Relaxed structures from a DFT study of the Al-terminated θ-CuAl2(110) / 2 atomic planes of rock-salt TiN(001) / Al-terminated θ-CuAl2(110) junction

They can include metastable forms and reference structures, such as a clean host or a free molecule. Learned potentials proposed many of the starting structures, and made any amorphous part.

The stack (Al106Cu63N24Ti24), relaxed in r2SCAN under constraints:
217
Lattice="8.3926 0 0 -4.0501 12.3561 0 0 0 41" pbc="T T F"
Al 6.908 2.156 6.5
Al 2.741 4.628 6.5
Al -1.426 7.099 6.5
Al 2.799 9.57 6.5
Al -1.368 12.041 6.5
Cu 2.711 2.156 7.248
Cu -1.456 4.628 7.248
Cu 2.77 7.099 7.248
Cu -1.397 9.57 7.248
Cu 2.828 12.041 7.248
Cu 4.795 0.921 7.256
Cu 0.628 3.392 7.256
Cu 4.853 5.863 7.256
Cu 0.686 8.334 7.256
Cu -3.481 10.806 7.256
Al 0.599 0.921 8.004
Al 4.824 3.392 8.004
Al 0.657 5.863 8.004
Al 4.883 8.334 8.004
Al 0.716 10.806 8.004
Al 3.354 0.866 9.357
Al 6.236 0.975 9.357
Al -0.813 3.338 9.357
Al 2.069 3.446 9.357
Al 3.412 5.809 9.357
Al 6.295 5.918 9.357
Al -0.755 8.28 9.357
Al 2.128 8.389 9.357
Al 3.471 10.751 9.357
Al -2.039 10.86 9.357
Al 0.599 0.921 10.711
Al 4.824 3.392 10.711
Al 0.657 5.863 10.711
Al 4.883 8.334 10.711
Al 0.716 10.806 10.711
Cu 4.767 0.879 11.424
Cu 2.666 2.152 11.426
Cu -3.446 10.84 11.441
Cu 0.639 3.414 11.474
Cu -1.441 4.658 11.473
Cu 4.868 5.854 11.457
Cu 2.769 7.038 11.483
Cu 0.678 8.316 11.477
Cu -1.381 9.607 11.5
Cu 2.826 12.03 11.492
Al 6.885 2.156 11.943
Al 2.824 9.557 11.949
Al -1.433 7.113 12.237
Al 2.751 4.624 12.332
Al -1.375 12.082 12.334
Al 4.14 2.355 13.304
Al 4.236 7.165 13.548
Al 4.347 12.128 13.545
Al 5.567 4.643 13.643
Al 0.066 4.687 13.559
Al 1.388 7.075 13.608
Al -2.823 9.513 13.578
Al -0.025 9.467 13.605
Al 1.382 12.218 13.605
Al 1.567 2.103 13.691
Al 7.531 2.252 14.492
Al 2.832 9.442 14.511
Al -1.39 7.092 14.991
Al 2.933 4.486 15.083
Al -1.357 11.945 15.094
Cu 5.315 2.076 15.245
Cu 6.905 0.088 15.606
Cu 0.8 10.694 15.563
Cu -3.531 10.784 15.638
Cu -1.335 4.558 15.661
Cu 4.892 6.053 15.67
Cu 2.773 7.22 15.752
Cu -1.385 9.449 15.761
Cu 2.967 1.992 16.002
Cu 0.876 3.257 15.951
Al 0.773 5.755 16.006
Al 0.732 8.416 16.534
Al 4.864 8.44 16.494
Al 0.705 0.715 16.621
Al 5.001 3.957 16.735
Al 4.748 0.378 16.801
Cu 7.055 2.324 16.908
Al 2.812 10.442 16.864
Ti 2.606 4.36 18.071
N 4.882 8.468 18.524
Ti 4.89 6.36 18.565
Ti -1.399 8.469 18.605
N 0.696 8.466 18.598
N 0.617 0.3 18.665
N 4.799 0.277 18.734
N 4.803 4.32 18.657
N 2.755 6.306 18.75
N -1.413 6.406 18.696
Ti 2.774 8.384 18.705
Ti 0.607 10.547 18.71
N 2.811 10.548 18.718
Ti -3.365 10.577 18.712
N -1.374 10.583 18.744
Ti -1.376 4.384 18.805
Ti 0.65 6.375 18.754
Ti 2.666 0.298 18.877
Ti 6.95 0.29 18.854
Ti 4.723 2.331 18.927
N 6.924 2.315 18.885
Ti 0.681 2.373 18.943
N 2.711 2.425 18.947
N 0.685 4.367 18.878
Ti 4.924 8.411 20.6
Ti 2.801 6.377 20.732
N 4.862 6.441 20.664
N -1.408 8.473 20.694
Ti 0.638 8.472 20.7
Ti 2.773 10.504 20.718
Ti 0.617 0.18 20.819
Ti 4.786 0.224 20.819
Ti 4.847 4.462 20.752
N 0.67 6.441 20.828
Ti -1.467 6.454 20.772
N 2.772 8.438 20.779
Ti -1.335 10.479 20.811
N 0.719 10.519 20.823
N 4.916 10.497 20.806
Ti 6.928 2.354 20.897
Ti 0.639 4.414 20.942
N 2.702 0.244 21.007
N 6.896 0.229 20.972
N 0.615 2.304 21.035
N 4.821 2.328 20.97
Ti 2.714 2.383 20.972
N 6.933 4.407 20.966
N 2.769 4.427 21.227
Al 2.848 8.427 22.69
Al 4.957 10.069 22.725
Al 4.844 2.615 22.842
Al 0.623 1.965 22.932
Cu 0.542 6.376 22.867
Cu 0.772 10.785 22.864
Al 6.855 0.149 22.99
Al 2.77 0.082 23.069
Al 6.809 4.737 23.102
Al 2.854 4.661 23.18
Al -1.596 7.612 23.557
Cu 6.9 2.454 24.149
Cu 4.858 6.085 24.084
Cu 0.693 8.604 24.096
Cu -1.449 10.086 24.104
Cu 2.762 2.416 24.172
Cu 0.614 4.042 24.191
Cu 2.895 10.273 24.174
Cu -3.465 11.902 24.177
Cu 4.84 0.799 24.297
Cu 2.561 6.844 24.336
Al 4.676 8.491 24.955
Al 4.826 3.845 25.162
Al 0.367 6.298 25.303
Al 0.681 10.942 25.286
Al 0.635 1.572 25.48
Al 2.098 3.804 26.342
Al -0.797 3.862 26.29
Al 6.197 6.281 26.259
Al 2.093 8.613 26.253
Al -0.807 8.717 26.267
Al 3.577 11.243 26.317
Al -2.025 11.298 26.321
Al 3.395 1.221 26.381
Al 6.193 1.325 26.352
Al 3.449 6.097 26.448
Al 4.924 8.693 27.606
Al 4.831 3.756 27.792
Al 0.707 6.234 27.896
Al 0.715 11.172 27.881
Al 0.653 1.273 28.004
Cu 6.899 0.047 28.425
Cu -1.438 4.994 28.437
Cu 0.716 8.7 28.438
Cu -3.457 11.124 28.426
Cu 4.822 1.306 28.467
Cu 2.746 2.545 28.514
Cu 0.643 3.764 28.461
Cu 4.898 6.251 28.46
Cu 2.819 7.509 28.465
Cu -1.389 9.9 28.464
Al 2.713 0.053 29.216
Al 6.938 2.524 29.216
Al 2.771 4.995 29.216
Al -1.396 7.466 29.216
Al 2.829 9.938 29.216
Al 8.35 0.107 30.57
Al 1.301 2.47 30.57
Al 4.183 2.578 30.57
Al 5.526 4.941 30.57
Al 0.016 5.049 30.57
Al 1.359 7.412 30.57
Al 4.241 7.521 30.57
Al -2.808 9.883 30.57
Al 0.074 9.992 30.57
Al 1.418 12.354 30.57
Al 2.713 0.053 31.923
Al 6.938 2.524 31.923
Al 2.771 4.995 31.923
Al -1.396 7.466 31.923
Al 2.829 9.938 31.923
Cu 6.909 0.053 32.671
Cu 4.825 1.288 32.679
Cu 2.742 2.524 32.671
Cu 0.658 3.76 32.679
Cu -1.425 4.995 32.671
Cu 4.884 6.231 32.679
Cu 2.8 7.466 32.671
Cu 0.717 8.702 32.679
Cu -1.367 9.938 32.671
Cu -3.45 11.173 32.679
Al 0.629 1.288 33.427
Al 4.855 3.76 33.427
Al 0.687 6.231 33.427
Al 4.913 8.702 33.427
Al 0.746 11.173 33.427

The stack (Al106Cu63N24Ti24), relaxed in r2SCAN under constraints:
217
Lattice="8.3926 0 0 -4.0501 12.3561 0 0 0 41" pbc="T T F"
Al 0.675 0.547 6.5
Al 4.901 3.018 6.5
Al 0.734 5.49 6.5
Al 4.959 7.961 6.5
Al 0.792 10.432 6.5
Cu 4.872 0.547 7.248
Cu 0.705 3.018 7.248
Cu 4.93 5.49 7.248
Cu 0.763 7.961 7.248
Cu -3.404 10.432 7.248
Cu 2.788 1.783 7.256
Cu -1.379 4.254 7.256
Cu 2.847 6.725 7.256
Cu -1.321 9.196 7.256
Cu 2.905 11.668 7.256
Al 6.984 1.783 8.004
Al 2.817 4.254 8.004
Al -1.35 6.725 8.004
Al 2.876 9.196 8.004
Al -1.291 11.668 8.004
Al 1.347 1.728 9.357
Al 4.229 1.837 9.357
Al 5.572 4.199 9.357
Al 0.062 4.308 9.357
Al 1.405 6.671 9.357
Al 4.288 6.78 9.357
Al -2.762 9.142 9.357
Al 0.121 9.251 9.357
Al 1.464 11.613 9.357
Al 4.346 11.722 9.357
Al 6.984 1.783 10.711
Al 2.817 4.254 10.711
Al -1.35 6.725 10.711
Al 2.876 9.196 10.711
Al -1.291 11.668 10.711
Cu 2.848 6.733 11.416
Cu 0.766 7.974 11.444
Cu 4.867 0.51 11.515
Cu 2.767 1.72 11.461
Cu 0.708 2.966 11.468
Cu -1.366 4.242 11.456
Cu 4.937 5.525 11.454
Cu -1.308 9.225 11.484
Cu -3.402 10.474 11.485
Cu 2.912 11.697 11.484
Al 4.886 3.029 11.818
Al 0.754 5.47 11.98
Al 4.943 7.989 12.05
Al 0.819 10.42 12.258
Al 0.675 0.548 12.363
Al 3.466 5.343 13.505
Al 6.331 5.43 13.528
Al -0.637 7.995 13.543
Al 2.236 8.053 13.525
Al 3.368 0.465 13.647
Al -0.631 3.045 13.618
Al 2.075 3.033 13.593
Al -2.022 10.436 13.645
Al 3.567 10.414 13.63
Al 6.38 0.501 13.668
Al 4.848 2.789 14.309
Al 0.77 5.51 14.552
Al 4.941 8.167 14.632
Al 0.676 0.471 15.084
Al 0.817 10.494 15.065
Cu 4.935 4.904 15.566
Cu -1.379 6.696 15.55
Cu 2.897 6.692 15.575
Cu 0.783 8.133 15.587
Cu 4.876 0.559 15.67
Cu 2.775 1.901 15.786
Cu 7.004 1.923 15.778
Cu 4.994 10.353 15.919
Cu -1.292 11.604 15.86
Cu 2.925 11.613 15.86
Al -1.347 9.031 16.441
Al 0.708 2.877 16.465
Al 2.919 9.033 16.462
Al -1.325 4.511 16.668
Al 2.783 4.5 16.651
Al 4.905 2.677 16.825
Cu 0.735 6.079 16.797
Al 4.962 6.862 16.831
Ti 0.684 0.438 17.936
N -1.319 8.776 18.536
N 2.894 8.782 18.524
Ti 4.877 0.465 18.643
N 0.705 2.469 18.623
Ti 0.778 8.772 18.554
N 0.809 10.826 18.635
N 2.724 0.502 18.697
N 7.038 0.508 18.701
Ti 2.719 2.499 18.743
N 4.906 2.561 18.702
N -1.377 4.622 18.707
N 2.842 4.618 18.675
Ti 4.935 4.649 18.749
Ti -1.276 6.714 18.748
N 0.758 6.676 18.712
Ti 2.794 6.713 18.716
N 4.958 6.719 18.705
Ti 4.997 8.84 18.681
N -3.386 10.9 18.728
Ti -1.302 10.865 18.675
Ti 2.926 10.869 18.673
Ti 7.085 2.501 18.761
Ti 0.723 4.586 18.844
Ti 2.865 8.75 20.649
N 0.788 8.78 20.646
Ti 2.777 0.515 20.727
Ti 6.977 0.511 20.735
Ti 4.904 2.521 20.718
Ti 2.882 4.634 20.745
Ti 4.951 6.712 20.739
Ti -1.29 8.758 20.671
Ti -3.386 10.818 20.726
Ti 0.81 10.785 20.66
N 4.88 0.483 20.811
Ti 0.705 2.547 20.753
Ti -1.419 4.631 20.785
N 4.929 4.628 20.832
Ti 0.769 6.791 20.756
N 4.983 8.781 20.757
N -1.294 10.806 20.787
N 2.91 10.8 20.786
N 2.797 2.565 20.887
N 7.006 2.561 20.925
N 0.732 4.633 20.897
N -1.337 6.707 20.916
N 2.859 6.702 20.885
N 0.683 0.514 20.999
Al 2.857 10.735 22.696
Al -1.207 10.797 22.7
Cu 4.9 4.179 22.783
Al 0.742 4.849 22.771
Cu 4.977 8.552 22.805
Al 4.857 0.45 22.879
Al 0.645 0.589 22.877
Al 2.954 2.518 22.914
Al 2.808 6.817 22.937
Al 6.869 2.482 22.969
Al -1.309 6.844 22.974
Cu 0.782 7.969 23.913
Cu 6.922 0.211 24.146
Cu 2.735 0.315 24.126
Cu 0.756 2.853 24.07
Cu -1.347 4.633 24.088
Cu 2.795 4.635 24.124
Cu 4.921 6.199 24.107
Cu -3.383 10.786 24.076
Cu 2.951 8.998 24.193
Cu -1.334 9.065 24.173
Al 0.821 10.524 24.647
Al 4.941 3.458 25.065
Al 0.682 5.844 25.171
Al 5.024 8.343 25.303
Al 0.64 0.797 25.462
Al -1.859 10.79 26.138
Al 3.604 1.051 26.242
Al -0.702 3.367 26.233
Al 2.1 3.382 26.225
Al 3.551 5.856 26.232
Al 3.471 10.761 26.151
Al 6.34 5.852 26.257
Al -0.686 8.15 26.335
Al 2.063 8.208 26.266
Al 6.331 1.084 26.358
Al 0.783 10.796 27.404
Al 4.916 3.374 27.707
Al 0.693 5.856 27.773
Al 4.97 8.313 27.874
Al 0.649 0.917 27.97
Cu -3.41 10.783 28.326
Cu 4.861 0.865 28.363
Cu 2.79 2.166 28.351
Cu 0.701 3.411 28.376
Cu -1.396 4.606 28.423
Cu 4.917 5.826 28.392
Cu 2.833 7.065 28.356
Cu 0.757 8.363 28.369
Cu -1.301 9.616 28.368
Cu 2.868 11.957 28.365
Al 6.974 2.142 29.128
Al 2.807 4.614 29.128
Al -1.36 7.085 29.128
Al 2.866 9.556 29.128
Al -1.301 12.027 29.128
Al 1.337 2.088 30.482
Al 4.219 2.197 30.482
Al 5.562 4.559 30.482
Al 0.052 4.668 30.482
Al 1.395 7.03 30.482
Al 4.278 7.139 30.482
Al -2.772 9.502 30.482
Al 0.111 9.61 30.482
Al 1.454 11.973 30.482
Al 4.336 12.082 30.482
Al 6.974 2.142 31.836
Al 2.807 4.614 31.836
Al -1.36 7.085 31.836
Al 2.866 9.556 31.836
Al -1.301 12.027 31.836
Cu 4.862 0.907 32.591
Cu 2.778 2.142 32.584
Cu 0.694 3.378 32.591
Cu -1.389 4.614 32.584
Cu 4.92 5.849 32.591
Cu 2.836 7.085 32.584
Cu 0.753 8.32 32.591
Cu -1.331 9.556 32.584
Cu -3.414 10.792 32.591
Cu 2.895 12.027 32.584
Al 0.665 0.907 33.339
Al 4.891 3.378 33.339
Al 0.724 5.849 33.339
Al 4.949 8.32 33.339
Al 0.782 10.792 33.339

One of the parted halves (Al52Cu31N24Ti24), relaxed in r2SCAN with the first 35 atoms held:
131
Lattice="8.3926 0 0 -4.0501 12.3561 0 0 0 41" pbc="T T F"
Al 6.908 2.156 6.5
Al 2.741 4.628 6.5
Al -1.426 7.099 6.5
Al 2.799 9.57 6.5
Al -1.368 12.041 6.5
Cu 2.711 2.156 7.248
Cu -1.456 4.628 7.248
Cu 2.77 7.099 7.248
Cu -1.397 9.57 7.248
Cu 2.828 12.041 7.248
Cu 4.795 0.921 7.256
Cu 0.628 3.392 7.256
Cu 4.853 5.863 7.256
Cu 0.686 8.334 7.256
Cu -3.481 10.806 7.256
Al 0.599 0.921 8.004
Al 4.824 3.392 8.004
Al 0.657 5.863 8.004
Al 4.883 8.334 8.004
Al 0.716 10.806 8.004
Al 3.354 0.866 9.357
Al 6.236 0.975 9.357
Al -0.813 3.338 9.357
Al 2.069 3.446 9.357
Al 3.412 5.809 9.357
Al 6.295 5.918 9.357
Al -0.755 8.28 9.357
Al 2.128 8.389 9.357
Al 3.471 10.751 9.357
Al -2.039 10.86 9.357
Al 0.599 0.921 10.711
Al 4.824 3.392 10.711
Al 0.657 5.863 10.711
Al 4.883 8.334 10.711
Al 0.716 10.806 10.711
Cu 4.771 0.884 11.443
Cu 2.685 2.177 11.444
Cu 0.646 3.439 11.446
Cu -3.45 10.831 11.429
Cu 2.838 12.021 11.44
Cu -1.458 4.65 11.488
Cu 4.849 5.839 11.461
Cu 2.755 7.042 11.472
Cu 0.676 8.325 11.477
Cu -1.382 9.615 11.488
Al 6.905 2.147 11.895
Al 2.824 9.557 11.963
Al -1.437 7.117 12.172
Al -1.392 12.08 12.297
Al 2.745 4.623 12.374
Al 4.057 2.108 13.45
Al 4.211 7.218 13.494
Al 1.432 12.034 13.517
Al 4.315 12.161 13.521
Al 1.396 2.132 13.604
Al 5.479 4.647 13.63
Al 0.035 4.696 13.569
Al 1.374 7.087 13.616
Al -0.025 9.477 13.613
Al -2.806 9.552 13.581
Al 7.233 2.283 14.442
Al 2.833 9.452 14.52
Al -1.349 7.158 14.899
Al -1.36 11.945 15.048
Al 2.904 4.512 15.121
Cu 5.055 2.75 15.437
Cu 6.884 0.098 15.553
Cu 4.918 6.251 15.597
Cu -3.523 10.823 15.615
Cu 0.812 10.764 15.573
Cu -1.415 4.645 15.659
Cu 0.736 3.296 15.774
Cu 2.75 7.246 15.783
Cu -1.367 9.483 15.776
Cu 2.788 1.948 15.884
Al 0.724 5.787 16.047
Al 0.656 0.776 16.539
Al 4.774 0.591 16.64
Al 0.747 8.489 16.577
Al 4.88 8.531 16.552
Cu 6.991 2.39 16.853
Al 2.84 10.479 16.852
Al 4.932 4.449 16.953
N 0.655 0.427 18.588
N 4.847 0.397 18.631
N 4.947 8.618 18.604
Ti -3.338 10.699 18.632
Ti 2.729 0.445 18.691
Ti 6.972 0.41 18.703
Ti 4.934 6.574 18.735
Ti 2.834 8.545 18.748
Ti -1.343 8.623 18.659
N 0.748 8.62 18.655
N -1.328 10.713 18.741
Ti 0.684 10.685 18.66
N 2.87 10.687 18.721
Ti 4.822 2.444 18.789
Ti 0.724 2.515 18.751
N 6.973 2.48 18.842
N 0.72 4.533 18.797
Ti 2.734 4.523 18.826
N 4.914 4.505 18.82
Ti -1.295 4.557 18.759
N -1.371 6.577 18.828
Ti 0.729 6.562 18.789
N 2.778 2.49 18.877
N 2.837 6.541 18.879
Ti 0.648 0.392 20.667
Ti 4.854 0.384 20.678
Ti 0.747 8.652 20.705
Ti 4.951 8.65 20.671
Ti -1.329 10.7 20.718
Ti 2.876 10.69 20.673
N 2.748 0.392 20.835
N 6.953 0.388 20.836
Ti 2.779 2.446 20.837
Ti 6.974 2.445 20.783
Ti 0.7 4.528 20.834
Ti 4.915 4.518 20.785
Ti -1.376 6.601 20.8
Ti 2.84 6.591 20.837
N -1.349 8.654 20.824
N -3.416 10.699 20.794
N 0.767 10.695 20.822
N 0.68 2.446 20.907
N 4.877 2.446 20.925
N -1.388 4.522 20.911
N 0.723 6.593 20.941
N 4.934 6.591 20.907
N 2.851 8.646 20.872
N 2.803 4.519 20.951

One of the parted halves (Al50Cu30), relaxed in r2SCAN with the first 35 atoms held:
80
Lattice="8.3926 0 0 -4.0501 12.3561 0 0 0 41" pbc="T T F"
Al 4.829 2.167 28.936
Al 0.662 4.638 28.936
Al 4.888 7.109 28.936
Al 0.721 9.581 28.936
Al -3.446 12.052 28.936
Al 7.584 2.113 30.289
Al 2.074 2.221 30.289
Al 3.417 4.584 30.289
Al 6.3 4.692 30.289
Al -0.75 7.055 30.289
Al 2.133 7.164 30.289
Al 3.476 9.526 30.289
Al -2.034 9.635 30.289
Al -0.691 11.997 30.289
Al 2.191 12.106 30.289
Al 4.829 2.167 31.643
Al 0.662 4.638 31.643
Al 4.888 7.109 31.643
Al 0.721 9.581 31.643
Al -3.446 12.052 31.643
Cu 2.716 0.931 32.398
Cu 0.633 2.167 32.391
Cu 6.942 3.402 32.398
Cu 4.858 4.638 32.391
Cu 2.775 5.874 32.398
Cu 0.691 7.109 32.391
Cu -1.392 8.345 32.398
Cu 4.917 9.581 32.391
Cu 2.833 10.816 32.398
Cu 0.75 12.052 32.391
Al 6.913 0.931 33.147
Al 2.746 3.402 33.147
Al -1.421 5.874 33.147
Al 2.804 8.345 33.147
Al -1.363 10.816 33.147
Al 4.83 2.166 23.591
Al 0.663 4.638 23.59
Al 4.889 7.11 23.59
Al 0.722 9.581 23.592
Al -3.446 12.052 23.59
Cu 2.717 0.931 24.048
Cu 0.633 2.167 24.036
Cu 6.942 3.402 24.045
Cu 4.86 4.638 24.035
Cu 2.776 5.874 24.046
Cu 0.693 7.11 24.035
Cu -1.391 8.345 24.046
Cu 4.917 9.581 24.037
Cu 2.834 10.817 24.047
Cu 0.75 12.052 24.038
Al 6.914 0.931 24.693
Al 2.747 3.402 24.692
Al -1.421 5.874 24.693
Al 2.806 8.345 24.693
Al -1.363 10.817 24.692
Al 1.286 0.898 26.132
Al 4.147 0.967 26.133
Al -0.019 3.439 26.131
Al 5.513 3.369 26.131
Al 1.345 5.838 26.131
Al 4.206 5.908 26.131
Al 5.57 8.309 26.131
Al 0.039 8.38 26.131
Al 1.402 10.779 26.132
Al 4.264 10.851 26.132
Al 6.913 0.931 27.44
Al 2.746 3.402 27.441
Al -1.422 5.874 27.442
Al 2.804 8.344 27.441
Al -1.364 10.817 27.441
Cu 2.716 0.931 28.209
Cu 0.633 2.167 28.21
Cu 6.942 3.402 28.208
Cu 4.858 4.638 28.21
Cu 2.775 5.873 28.207
Cu 0.691 7.109 28.209
Cu -1.392 8.346 28.208
Cu 4.917 9.581 28.21
Cu 2.833 10.816 28.208
Cu 0.75 12.051 28.209
